Relaxed surfaces of BC24N7Zr32 (Pmmm)

Miller indices refer to the conventional cell with roughly a = 6.6 Å, b = 6.6 Å, c = 18.8 Å. A slab's termination, or an adsorbate's site, needn't be the most stable one. Unless it was free, the lattice is the bulk crystal's, which may come from another functional.

A (001) slab (BC24N7Zr32), relaxed in r2SCAN with the first 32 atoms held:
64
Lattice="6.6314 0 0 0 6.6332 0 0 0 31.4135" pbc="T T F"
C 0 0 12.196
N 3.316 0 12.178
Zr 1.66 1.66 12.19
Zr 4.971 1.66 12.19
N 0 3.317 12.188
C 3.316 3.317 12.197
Zr 1.66 4.973 12.19
Zr 4.971 4.973 12.19
Zr 0 0 14.534
Zr 3.316 0 14.538
C 1.653 1.663 14.526
C 4.979 1.663 14.526
Zr 0 3.317 14.536
Zr 3.316 3.317 14.533
C 1.653 4.97 14.526
C 4.979 4.97 14.526
C 0 0 16.877
C 3.316 0 16.877
Zr 1.662 1.655 16.877
Zr 4.969 1.655 16.877
N 0 3.317 16.877
C 3.316 3.317 16.877
Zr 1.662 4.978 16.877
Zr 4.969 4.978 16.877
Zr 0 0 19.22
Zr 3.316 0 19.217
C 1.653 1.663 19.229
C 4.979 1.663 19.229
Zr 0 3.317 19.218
Zr 3.316 3.317 19.222
C 1.653 4.97 19.229
C 4.979 4.97 19.229
B 0 0 7.37
C 3.316 3.317 7.48
N 3.316 0 7.587
Zr 1.679 1.68 7.595
Zr 4.953 1.68 7.595
N 0 3.317 7.588
Zr 1.679 4.954 7.595
Zr 4.953 4.954 7.595
C 1.66 1.661 9.819
C 4.972 1.661 9.819
C 1.66 4.972 9.819
C 4.972 4.972 9.819
Zr 0 0 9.887
Zr 3.316 0 9.865
Zr 0 3.317 9.867
Zr 3.316 3.317 9.889
Zr 1.659 1.657 21.544
Zr 4.973 1.657 21.544
Zr 1.659 4.976 21.544
Zr 4.973 4.976 21.544
C 0 0 21.598
N 3.316 0 21.604
N 0 3.317 21.594
C 3.316 3.317 21.598
Zr 0 0 23.826
Zr 3.316 0 23.802
Zr 0 3.317 23.795
Zr 3.316 3.317 23.826
C 1.658 1.658 23.87
C 4.974 1.658 23.87
C 1.658 4.975 23.87
C 4.974 4.975 23.87

A (001) slab with H added as an adsorbate (BC24HN7Zr32), relaxed in r2SCAN with the first 48 atoms held:
65
Lattice="6.6314 0 0 0 6.6332 0 0 0 31.4135" pbc="T T F"
Zr 0 0 6.338
C 1.658 1.658 6.293
C 4.974 1.658 6.293
Zr 3.316 3.317 6.338
C 1.658 4.975 6.293
C 4.974 4.975 6.293
Zr 3.316 0 6.362
Zr 0 3.317 6.368
C 0 0 8.566
N 3.316 0 8.56
Zr 1.659 1.657 8.62
Zr 4.973 1.657 8.62
N 0 3.317 8.57
C 3.316 3.317 8.566
Zr 1.659 4.976 8.62
Zr 4.973 4.976 8.62
Zr 0 0 10.943
Zr 3.316 0 10.947
C 1.653 1.663 10.935
C 4.979 1.663 10.935
Zr 0 3.317 10.945
Zr 3.316 3.317 10.942
C 1.653 4.97 10.935
C 4.979 4.97 10.935
C 0 0 13.286
C 3.316 0 13.286
Zr 1.662 1.655 13.286
Zr 4.969 1.655 13.286
N 0 3.317 13.286
C 3.316 3.317 13.286
Zr 1.662 4.978 13.286
Zr 4.969 4.978 13.286
Zr 0 0 15.629
Zr 3.316 0 15.626
C 1.653 1.663 15.638
C 4.979 1.663 15.638
Zr 0 3.317 15.627
Zr 3.316 3.317 15.631
C 1.653 4.97 15.638
C 4.979 4.97 15.638
C 0 0 17.968
N 3.316 0 17.985
Zr 1.66 1.66 17.973
Zr 4.971 1.66 17.973
N 0 3.317 17.975
C 3.316 3.317 17.967
Zr 1.66 4.973 17.973
Zr 4.971 4.973 17.973
Zr 3.316 0.003 20.303
Zr 0 3.317 20.301
Zr 3.316 3.318 20.267
C 1.66 4.98 20.35
C 4.972 4.978 20.35
Zr 0 6.625 20.275
C 1.655 1.66 20.351
C 4.976 1.66 20.351
N 3.315 0.02 22.568
Zr 1.692 1.703 22.56
Zr 4.938 1.7 22.561
N 6.63 3.309 22.557
Zr 1.69 4.956 22.564
Zr 4.945 4.951 22.564
C 3.315 3.346 22.694
B 0 0.021 22.912
H 0.001 5.741 23.779

A (001) slab with H added as an adsorbate (BC24HN7Zr32), relaxed in r2SCAN with the first 48 atoms held:
65
Lattice="6.6314 0 0 0 6.6332 0 0 0 31.4135" pbc="T T F"
Zr 0 0 6.338
C 1.658 1.658 6.293
C 4.974 1.658 6.293
Zr 3.316 3.317 6.338
C 1.658 4.975 6.293
C 4.974 4.975 6.293
Zr 3.316 0 6.362
Zr 0 3.317 6.368
C 0 0 8.566
N 3.316 0 8.56
Zr 1.659 1.657 8.62
Zr 4.973 1.657 8.62
N 0 3.317 8.57
C 3.316 3.317 8.566
Zr 1.659 4.976 8.62
Zr 4.973 4.976 8.62
Zr 0 0 10.943
Zr 3.316 0 10.947
C 1.653 1.663 10.935
C 4.979 1.663 10.935
Zr 0 3.317 10.945
Zr 3.316 3.317 10.942
C 1.653 4.97 10.935
C 4.979 4.97 10.935
C 0 0 13.286
C 3.316 0 13.286
Zr 1.662 1.655 13.286
Zr 4.969 1.655 13.286
N 0 3.317 13.286
C 3.316 3.317 13.286
Zr 1.662 4.978 13.286
Zr 4.969 4.978 13.286
Zr 0 0 15.629
Zr 3.316 0 15.626
C 1.653 1.663 15.638
C 4.979 1.663 15.638
Zr 0 3.317 15.627
Zr 3.316 3.317 15.631
C 1.653 4.97 15.638
C 4.979 4.97 15.638
C 0 0 17.968
N 3.316 0 17.985
Zr 1.66 1.66 17.973
Zr 4.971 1.66 17.973
N 0 3.317 17.975
C 3.316 3.317 17.967
Zr 1.66 4.973 17.973
Zr 4.971 4.973 17.973
Zr 0 0 20.298
Zr 3.316 0 20.298
C 1.659 1.66 20.35
C 4.972 1.66 20.35
Zr 0 3.317 20.296
Zr 3.316 3.317 20.259
C 1.659 4.973 20.35
C 4.972 4.973 20.35
N 3.316 0 22.581
Zr 1.694 1.695 22.551
Zr 4.937 1.695 22.551
N 0 3.317 22.58
Zr 1.694 4.938 22.551
Zr 4.937 4.938 22.551
C 3.316 3.317 22.687
B 0 0 22.798
H 0 0 24.042
